Relaxed structures: Im-3m W(110) on I4/mcm Ta5Ge3(211)

11 cells of W(110) on 1 of Ta5Ge3(211), with [1-12] along [1-1-1]; the film is strained by +1.5% and −2.1% in the plane and +0.4% along its normal. The learned potential PET-MAD placed the film on the substrate, for up to three pairs of terminations. DFT then relaxed up to 6 Å on each side of the interface, with the rest of the substrate held and the rest of the film rigid, and the same atoms of each slab alone.

The interface (Ge24Ta40W66), relaxed in r2SCAN+rVV10:
130
Lattice="7.5759 0 0 2.6175 10.1697 0 0 0 40.32" pbc="T T F"
Ge 7.653 3.543 7.415
Ge 9.365 10.117 7.538
Ta 4.137 8.857 7.604
Ta 5.387 4.853 7.715
Ge 3.057 1.087 7.883
Ge 3.115 6.297 7.857
Ta 8.02 6.337 8.168
Ta 5.482 2.158 8.603
Ta 2.519 3.661 8.576
Ta 7.137 9.094 8.807
Ta 0.635 1.475 9.248
Ta 5.288 6.936 9.455
Ta 2.356 8.355 9.571
Ta 7.291 4.512 9.888
Ge 4.796 9.596 9.948
Ge 4.607 4.061 10.225
Ge 5.955 0.189 10.707
Ta 2.526 5.651 10.659
Ge 7.713 6.98 10.732
Ta 3.619 1.455 10.754
Ge 1.517 2.999 11.256
Ta 6.443 2.683 11.57
Ge 3.949 7.77 11.616
Ta 0.727 0.211 12.018
Ta 6.375 8.877 11.99
Ta 5.498 5.645 12.203
Ta 9.069 8.157 12.685
Ta 3.613 3.432 12.867
Ta 8.196 4.949 12.87
Ta 5.533 0.954 13.282
Ge 3.054 6.039 13.282
Ge 2.863 0.666 13.565
Ta 0.75 2.219 14.058
Ge 5.969 3.481 14.129
Ge 6.842 6.871 14.13
Ta 4.485 8.133 14.201
Ge 9.948 9.686 14.695
Ge 2.19 4.287 14.949
Ta 7.267 9.367 14.967
Ta 4.658 5.447 15.354
Ta 9.22 6.916 15.377
Ta 3.712 2.198 15.605
Ta 7.364 4.705 16.074
Ta 6.422 1.48 16.248
Ta 1.802 0.018 16.266
Ta 6.415 7.616 16.698
Ge 1.283 2.605 16.805
Ge 3.812 7.443 16.989
Ge 5.263 3.593 17.287
Ge 4.135 0.042 17.441
Ta 9.189 8.927 17.358
Ta 2.83 4.707 17.479
Ge 8.261 6.241 17.986
Ge 0.244 0.839 18.421
Ta 5.534 5.968 18.632
Ta 4.727 9.05 19.133
Ta 2.516 1.819 19.219
Ta 7.201 3.215 19.244
Ta 2.863 6.77 19.509
Ta 7.406 8.132 19.544
Ta 5.173 0.937 19.581
Ta 4.503 3.781 19.8
Ge 1.944 4.39 19.94
Ge 9.771 9.244 19.901
W 0.805 0.811 21.668
W 5.916 7.275 21.682
W 5.951 10.056 21.709
W 8.428 6.324 21.822
W 5.903 1.833 21.911
W 3.343 2.639 21.856
W 8.381 3.529 21.927
W 5.94 4.572 21.861
W 3.374 5.437 21.923
W 3.441 8.206 21.875
W 8.413 9.139 21.955
W 2.063 1.705 24.045
W 4.664 9.14 24.025
W 4.57 0.81 24.068
W 7.124 2.661 24.106
W 4.611 3.588 24.1
W 2.098 4.493 24.113
W 7.152 5.45 24.065
W 4.65 6.384 24.075
W 2.11 7.273 24.075
W 7.158 8.201 24.062
W 9.725 10.079 24.066
W 0.793 0.809 26.307
W 5.847 1.731 26.315
W 3.332 2.652 26.321
W 8.394 3.581 26.32
W 5.88 4.515 26.316
W 3.362 5.438 26.317
W 8.417 6.367 26.313
W 5.899 7.285 26.31
W 3.385 8.215 26.308
W 8.442 9.132 26.309
W 5.925 10.051 26.299
W 4.579 0.812 28.552
W 2.063 1.737 28.552
W 7.121 2.661 28.552
W 4.605 3.586 28.552
W 2.088 4.51 28.552
W 7.147 5.435 28.552
W 4.63 6.359 28.552
W 2.113 7.284 28.552
W 7.172 8.208 28.552
W 4.655 9.133 28.552
W 9.714 10.057 28.552
W 0.796 0.813 30.785
W 5.855 1.738 30.785
W 3.338 2.662 30.785
W 8.397 3.587 30.785
W 5.88 4.511 30.785
W 3.363 5.436 30.785
W 8.422 6.361 30.785
W 5.905 7.285 30.785
W 3.388 8.21 30.785
W 8.447 9.134 30.785
W 5.93 10.059 30.785
W 4.586 0.813 32.942
W 2.069 1.737 32.942
W 7.128 2.662 32.942
W 4.612 3.586 32.942
W 2.095 4.511 32.942
W 7.154 5.435 32.942
W 4.637 6.36 32.942
W 2.12 7.284 32.942
W 7.179 8.209 32.942
W 4.662 9.133 32.942
W 9.721 10.058 32.942

The strained slab of Im-3m W(110) alone (W66), relaxed in r2SCAN+rVV10:
66
Lattice="7.5759 0 0 2.6175 10.1697 0 0 0 25.6" pbc="T T F"
W 0.758 0.821 7.269
W 5.817 1.745 7.269
W 3.299 2.67 7.269
W 8.359 3.595 7.269
W 5.842 4.519 7.269
W 3.325 5.443 7.269
W 8.384 6.368 7.269
W 5.867 7.292 7.269
W 3.35 8.217 7.269
W 8.409 9.141 7.269
W 5.892 10.066 7.269
W 4.545 0.82 9.436
W 2.028 1.745 9.436
W 7.087 2.669 9.436
W 4.57 3.594 9.436
W 2.053 4.518 9.436
W 7.112 5.443 9.436
W 4.595 6.367 9.436
W 2.078 7.292 9.436
W 7.137 8.216 9.436
W 4.62 9.141 9.436
W 9.679 10.065 9.436
W 0.756 0.821 11.688
W 5.815 1.745 11.688
W 3.298 2.67 11.688
W 8.357 3.594 11.688
W 5.84 4.519 11.688
W 3.323 5.443 11.689
W 8.382 6.368 11.688
W 5.865 7.292 11.688
W 3.348 8.217 11.689
W 8.407 9.141 11.688
W 5.891 10.066 11.688
W 4.543 0.821 13.923
W 2.026 1.745 13.923
W 7.085 2.67 13.923
W 4.568 3.594 13.923
W 2.051 4.519 13.923
W 7.111 5.443 13.923
W 4.594 6.368 13.923
W 2.077 7.292 13.923
W 7.136 8.217 13.923
W 4.619 9.141 13.923
W 9.678 10.066 13.923
W 0.759 0.822 16.156
W 5.818 1.746 16.156
W 3.301 2.671 16.156
W 8.36 3.595 16.156
W 5.844 4.52 16.156
W 3.327 5.444 16.156
W 8.386 6.369 16.156
W 5.869 7.293 16.156
W 3.352 8.218 16.156
W 8.411 9.143 16.156
W 5.894 10.067 16.156
W 4.55 0.821 18.314
W 2.033 1.746 18.314
W 7.092 2.67 18.314
W 4.575 3.595 18.314
W 2.058 4.519 18.314
W 7.117 5.444 18.314
W 4.6 6.368 18.314
W 2.083 7.293 18.314
W 7.142 8.217 18.314
W 4.626 9.142 18.314
W 9.684 10.066 18.314

The interface (Ge24Ta40W66), relaxed in r2SCAN+rVV10:
130
Lattice="7.5759 0 0 2.6175 10.1697 0 0 0 40.32" pbc="T T F"
Ge 7.657 3.425 7.274
Ta 5.408 4.8 7.546
Ge 3.176 1.079 7.781
Ge 3.117 6.208 7.791
Ta 8.062 6.345 8.019
Ta 5.485 2.192 8.497
Ta 2.517 3.596 8.451
Ta 7.18 9.061 8.752
Ta 0.619 1.488 9.129
Ge 4.666 9.466 9.242
Ta 5.316 6.861 9.306
Ta 2.303 8.276 9.358
Ta 7.29 4.493 9.721
Ge 4.586 4.06 10.089
Ge 6.013 0.216 10.499
Ta 2.498 5.648 10.507
Ta 3.545 1.35 10.586
Ge 7.702 6.957 10.594
Ge 1.516 2.993 11.098
Ta 6.445 2.688 11.407
Ge 3.952 7.803 11.385
Ta 6.335 8.896 11.744
Ta 0.815 0.197 11.761
Ta 5.487 5.661 12.022
Ta 9.086 8.171 12.49
Ta 3.613 3.432 12.678
Ta 8.196 4.949 12.681
Ta 5.533 0.954 13.094
Ge 3.054 6.039 13.094
Ge 2.863 0.666 13.376
Ta 0.75 2.219 13.87
Ge 5.969 3.481 13.941
Ge 6.842 6.871 13.942
Ta 4.485 8.133 14.013
Ge 9.948 9.686 14.506
Ge 2.181 4.313 14.789
Ta 7.278 9.398 14.789
Ta 4.604 5.427 15.17
Ta 9.228 6.945 15.155
Ta 3.683 2.204 15.402
Ta 7.336 4.591 15.944
Ta 6.478 1.436 16.087
Ta 4.461 10.159 16.063
Ta 6.345 7.724 16.442
Ge 1.293 2.562 16.696
Ge 3.744 7.461 16.812
Ge 4.166 0.089 17.346
Ge 5.169 3.288 17.274
Ta 9.164 8.946 17.258
Ta 2.796 4.638 17.376
Ge 8.28 6.426 17.589
Ta 5.549 5.741 17.914
Ge 0.36 0.739 18.246
Ta 4.737 9.044 18.998
Ta 2.585 1.756 19.278
Ta 7.327 2.962 19.343
Ta 2.671 6.722 19.359
Ta 7.413 8.19 19.508
Ta 5.239 0.905 19.611
Ta 4.739 3.893 19.82
Ta 7.496 5.54 19.926
Ge 9.834 9.214 19.9
Ge 2.208 4.242 19.978
Ge 5.067 6.58 20.22
W 3.529 0.004 21.822
W 1.014 0.881 21.788
W 3.544 2.718 21.948
W 3.654 8.284 21.939
W 6.098 1.889 21.975
W 1 3.609 22.069
W 6.105 4.628 22.077
W 3.573 5.508 22.079
W 8.713 6.48 22.055
W 6.251 7.465 22.126
W 8.635 9.267 22.056
W 7.348 0.003 24.184
W 4.799 0.92 24.206
W 2.29 1.804 24.176
W 7.342 2.739 24.235
W 4.828 3.67 24.248
W 2.361 7.401 24.242
W 4.888 9.257 24.186
W 2.317 4.591 24.261
W 7.391 5.538 24.27
W 4.866 6.478 24.259
W 7.425 8.335 24.279
W 1.025 0.916 26.457
W 6.084 1.828 26.465
W 3.565 2.753 26.472
W 1.053 3.676 26.475
W 6.108 4.605 26.477
W 3.593 5.537 26.474
W 8.655 6.465 26.484
W 6.135 7.391 26.482
W 3.621 8.325 26.468
W 8.682 9.247 26.474
W 6.159 10.162 26.458
W 4.814 0.914 28.712
W 2.297 1.839 28.712
W 7.356 2.763 28.712
W 4.839 3.688 28.712
W 2.322 4.612 28.712
W 7.381 5.537 28.712
W 4.864 6.461 28.712
W 2.347 7.386 28.712
W 7.406 8.31 28.712
W 4.889 9.235 28.712
W 9.948 10.159 28.712
W 1.03 0.915 30.945
W 6.089 1.84 30.945
W 3.572 2.764 30.945
W 1.055 3.689 30.945
W 6.114 4.613 30.945
W 3.597 5.538 30.945
W 8.656 6.462 30.945
W 6.139 7.387 30.945
W 3.623 8.311 30.945
W 8.681 9.236 30.945
W 6.164 10.161 30.945
W 4.821 0.915 33.102
W 2.304 1.839 33.102
W 7.363 2.764 33.102
W 4.846 3.688 33.102
W 2.329 4.613 33.102
W 7.388 5.537 33.102
W 4.871 6.462 33.102
W 2.354 7.386 33.102
W 7.413 8.311 33.102
W 4.896 9.235 33.102
W 9.955 10.16 33.102

The interface (Ge24Ta40W66), relaxed in r2SCAN+rVV10:
130
Lattice="7.5759 0 0 2.6175 10.1697 0 0 0 40.32" pbc="T T F"
Ge 4.748 4.629 7.261
Ge 4.865 9.658 7.334
Ta 9.851 9.947 7.58
Ta 4.097 7.132 8.013
Ta 7.085 5.395 8.182
Ta 6.213 2.429 8.319
Ge 3.664 2.682 8.498
Ta 4.453 0.125 8.728
Ta 2.288 4.885 8.711
Ta 1.373 1.563 8.912
Ta 9.099 7.891 9.077
Ge 6.343 7.555 9.448
Ta 4.208 9.086 10.023
Ge 6.778 0.165 10.131
Ge 7.72 3.593 10.113
Ta 5.246 4.748 10.06
Ge 3.242 6.458 10.609
Ge 3.121 1.083 10.835
Ta 8.161 6.156 10.852
Ta 2.567 3.637 11.242
Ta 5.482 2.155 11.279
Ta 7.222 9.09 11.476
Ta 0.644 1.432 11.976
Ta 5.367 6.876 12.153
Ta 2.342 8.407 12.192
Ta 7.278 4.404 12.579
Ge 4.799 9.489 12.579
Ge 4.608 4.117 12.861
Ge 5.969 0.152 13.427
Ta 2.495 5.67 13.355
Ge 7.714 6.931 13.426
Ta 3.613 1.414 13.498
Ge 1.5 2.967 13.991
Ta 6.405 2.679 14.273
Ge 3.926 7.764 14.273
Ta 0.75 0.201 14.689
Ta 6.359 8.854 14.686
Ta 5.487 5.646 14.871
Ta 9.082 8.216 15.285
Ta 3.638 3.377 15.609
Ta 8.198 4.946 15.583
Ge 3.055 6.002 15.839
Ta 5.477 0.961 15.998
Ge 2.833 0.62 16.317
Ge 6.765 6.847 16.776
Ta 0.796 2.18 16.879
Ge 6.053 3.474 16.886
Ta 4.412 8.147 16.982
Ge 9.923 9.795 17.352
Ta 7.246 9.255 17.641
Ge 2.07 4.301 17.73
Ta 9.179 6.958 17.7
Ta 4.549 5.44 17.877
Ta 3.861 2.192 18.237
Ta 4.431 10.167 19.152
Ta 6.599 1.42 19.293
Ta 6.878 4.298 19.416
Ta 6.702 7.194 19.551
Ge 1.517 2.625 19.672
Ge 4.102 7.512 19.76
Ta 9.312 8.79 19.807
Ge 4.299 4.231 20.041
Ta 2 5.741 19.983
Ge 6.91 10.092 20.008
W 2.913 1.409 21.897
W 5.436 6.053 21.919
W 5.484 8.813 21.937
W 7.953 2.349 21.953
W 5.478 3.236 21.993
W 7.942 5.131 22.004
W 7.991 7.893 21.997
W 3.021 9.777 21.956
W 5.51 0.537 22.068
W 2.887 4.171 22.114
W 2.944 7.036 22.137
W 1.642 0.515 24.183
W 6.704 1.432 24.249
W 4.169 2.337 24.227
W 1.631 3.264 24.244
W 6.695 4.196 24.218
W 4.19 5.127 24.23
W 6.715 6.97 24.202
W 4.224 7.921 24.238
W 9.275 8.841 24.249
W 6.756 9.75 24.211
W 1.655 6.047 24.262
W 5.409 0.505 26.471
W 2.893 1.428 26.463
W 7.952 2.352 26.469
W 5.434 3.277 26.466
W 2.918 4.2 26.472
W 7.97 5.126 26.471
W 5.459 6.053 26.466
W 2.941 6.979 26.472
W 7.998 7.904 26.469
W 5.485 8.831 26.461
W 2.969 9.751 26.47
W 1.619 0.506 28.708
W 6.678 1.43 28.708
W 4.161 2.355 28.708
W 1.644 3.279 28.708
W 6.703 4.204 28.708
W 4.186 5.128 28.708
W 1.67 6.053 28.708
W 6.729 6.977 28.708
W 4.212 7.902 28.708
W 9.271 8.826 28.708
W 6.754 9.751 28.708
W 5.411 0.507 30.941
W 2.894 1.431 30.941
W 7.953 2.356 30.941
W 5.436 3.28 30.941
W 2.92 4.205 30.941
W 7.979 5.13 30.941
W 5.462 6.054 30.941
W 2.945 6.978 30.941
W 8.004 7.903 30.941
W 5.487 8.828 30.941
W 2.97 9.752 30.941
W 1.626 0.506 33.098
W 6.685 1.431 33.098
W 4.168 2.355 33.098
W 1.651 3.28 33.098
W 6.71 4.204 33.098
W 4.193 5.129 33.098
W 1.676 6.053 33.098
W 6.735 6.978 33.098
W 4.218 7.902 33.098
W 9.277 8.827 33.098
W 6.76 9.751 33.098
